Relaxed point defects in MoHf2Si2 (P4/mbm)

Each is one defect in a periodic cell, named by the atoms that it adds and removes. Nearby atoms may have rearranged, and its site needn't be the most stable one. Unless it was free, the lattice is the bulk crystal's, which may come from another functional.

One Hf vacancy (Hf23Mo12Si24), relaxed in r2SCAN:
59
Lattice="6.6561 6.6561 0 -6.6561 6.6561 0 0 0 11.2353" pbc="T T T"
Si -4.169 5.815 0.001
Si 4.138 7.466 0.008
Si 0.875 2.54 0.059
Si -0.788 4.203 0.059
Si 2.371 5.699 0.146
Hf -1.185 2.144 1.873
Hf -2.151 5.527 1.873
Hf 4.477 5.459 1.873
Hf -4.457 7.833 1.873
Hf 2.131 7.805 1.873
Hf -1.164 8.821 1.873
Hf 1.175 11.159 1.873
Si 2.371 5.699 3.599
Mo -0.004 0.003 3.748
Si 0.875 2.54 3.687
Mo -3.325 3.324 3.748
Si -0.788 4.203 3.687
Si -4.169 5.815 3.744
Si 4.138 7.466 3.737
Si 0.852 9.147 3.748
Si -0.837 10.836 3.748
Mo -0.014 6.68 3.769
Si -2.477 7.507 3.759
Mo -3.304 9.971 3.769
Hf -1.155 2.173 5.582
Hf 1.166 4.494 5.627
Hf -2.157 5.477 5.608
Hf 4.47 5.488 5.603
Hf -4.507 7.827 5.608
Hf 2.16 7.798 5.603
Hf -1.158 8.826 5.618
Hf 1.166 11.15 5.616
Si 0.835 2.477 7.49
Mo 3.322 3.327 7.49
Si -0.851 4.163 7.49
Si -4.172 5.812 7.49
Si 2.487 5.815 7.49
Mo -0.002 6.65 7.49
Mo 6.654 6.655 7.49
Si -2.484 7.501 7.49
Si 4.184 7.513 7.49
Si 0.855 9.136 7.49
Mo 3.327 9.982 7.49
Si -0.848 10.84 7.49
Hf -1.155 2.173 9.398
Hf 1.166 4.494 9.354
Hf -2.157 5.477 9.372
Hf 4.47 5.488 9.377
Hf -4.507 7.827 9.372
Hf 2.16 7.798 9.377
Hf -1.158 8.826 9.362
Hf 1.166 11.15 9.364
Mo -0.004 0.003 11.233
Mo -3.325 3.324 11.233
Mo -0.014 6.68 11.212
Si -2.477 7.507 11.222
Si 0.852 9.147 11.232
Mo -3.304 9.971 11.212
Si -0.837 10.836 11.232

One Mo vacancy (Hf24Mo11Si24), relaxed in r2SCAN:
59
Lattice="6.6561 6.6561 0 -6.6561 6.6561 0 0 0 11.2353" pbc="T T T"
Si 0.849 2.496 0
Mo -3.328 3.328 0
Mo 3.328 3.328 0
Si -0.84 4.163 0
Si -4.16 5.807 0
Si 2.493 5.816 0
Mo 0 6.656 0
Si -2.493 7.496 0
Si 4.16 7.505 0
Si 0.84 9.149 0
Si -0.849 10.816 0
Hf -1.158 2.158 1.875
Hf 1.168 4.5 1.853
Hf -2.156 5.489 1.853
Hf 4.498 5.498 1.875
Hf -4.498 7.814 1.875
Hf 2.156 7.824 1.853
Hf -1.168 8.812 1.853
Hf 1.158 11.155 1.875
Mo -3.328 3.328 3.717
Mo 3.328 3.328 3.717
Si -0.845 4.172 3.737
Si 2.485 5.811 3.737
Mo 0 6.656 3.734
Si -2.485 7.501 3.737
Si 0.845 9.141 3.737
Mo 0 0 3.834
Si 0.848 2.475 3.75
Si -4.181 5.808 3.75
Si 4.181 7.504 3.75
Si -0.848 10.837 3.75
Hf -1.162 2.175 5.618
Hf 1.163 4.495 5.618
Hf -2.161 5.493 5.618
Hf 4.481 5.495 5.618
Hf -4.481 7.818 5.618
Hf 2.161 7.819 5.618
Hf -1.163 8.817 5.618
Hf 1.162 11.137 5.618
Mo 0 0 7.401
Si 0.848 2.475 7.485
Mo -3.328 3.328 7.519
Mo 3.328 3.328 7.519
Si -0.845 4.172 7.499
Si -4.181 5.808 7.485
Si 2.485 5.811 7.499
Mo 0 6.656 7.501
Si -2.485 7.501 7.499
Si 4.181 7.504 7.485
Si 0.845 9.141 7.499
Si -0.848 10.837 7.485
Hf -1.158 2.158 9.36
Hf 1.168 4.5 9.382
Hf -2.156 5.489 9.382
Hf 4.498 5.498 9.36
Hf -4.498 7.814 9.36
Hf 2.156 7.824 9.382
Hf -1.168 8.812 9.382
Hf 1.158 11.155 9.36

One Si vacancy (Hf24Mo12Si23), relaxed in r2SCAN:
59
Lattice="6.6561 6.6561 0 -6.6561 6.6561 0 0 0 11.2353" pbc="T T T"
Si 0.858 2.493 0
Mo -3.324 3.336 0
Si -0.835 4.187 0
Si -4.182 5.802 0
Mo -6.648 6.66 0
Mo -0.021 6.661 0
Si 4.109 7.437 0
Si -2.487 7.498 0
Si 0.846 9.119 0
Mo -3.324 9.963 0
Si -0.865 10.83 0
Hf -1.171 2.157 1.83
Hf 1.19 4.519 1.811
Hf -2.168 5.494 1.858
Hf 4.481 5.489 1.856
Hf -4.49 7.816 1.858
Hf 2.16 7.809 1.856
Hf -1.165 8.819 1.864
Hf 1.159 11.144 1.859
Si 0.848 2.492 3.724
Si -0.836 4.176 3.724
Si -4.177 5.807 3.741
Si 2.482 5.81 3.715
Mo 0.001 6.661 3.739
Mo 6.651 6.658 3.723
Si -2.481 7.503 3.746
Si 4.18 7.508 3.742
Si 0.855 9.138 3.738
Mo -3.323 9.985 3.739
Mo 3.33 9.979 3.723
Si -0.846 10.839 3.738
Hf -1.154 2.174 5.618
Hf 1.166 4.494 5.618
Hf -2.157 5.493 5.618
Hf 4.482 5.494 5.618
Hf -4.492 7.827 5.618
Hf 2.166 7.811 5.618
Hf -1.159 8.826 5.618
Hf 1.16 11.144 5.618
Si 0.848 2.492 7.512
Si -0.836 4.176 7.512
Si -4.177 5.807 7.494
Si 2.482 5.81 7.52
Mo 0.001 6.661 7.497
Mo 6.651 6.658 7.512
Si -2.481 7.503 7.489
Si 4.18 7.508 7.493
Si 0.855 9.138 7.498
Mo -3.323 9.985 7.497
Mo 3.33 9.979 7.512
Si -0.846 10.839 7.498
Hf -1.171 2.157 9.406
Hf 1.19 4.519 9.424
Hf -2.168 5.494 9.377
Hf 4.481 5.489 9.379
Hf -4.49 7.816 9.377
Hf 2.16 7.809 9.379
Hf -1.165 8.819 9.371
Hf 1.159 11.144 9.376
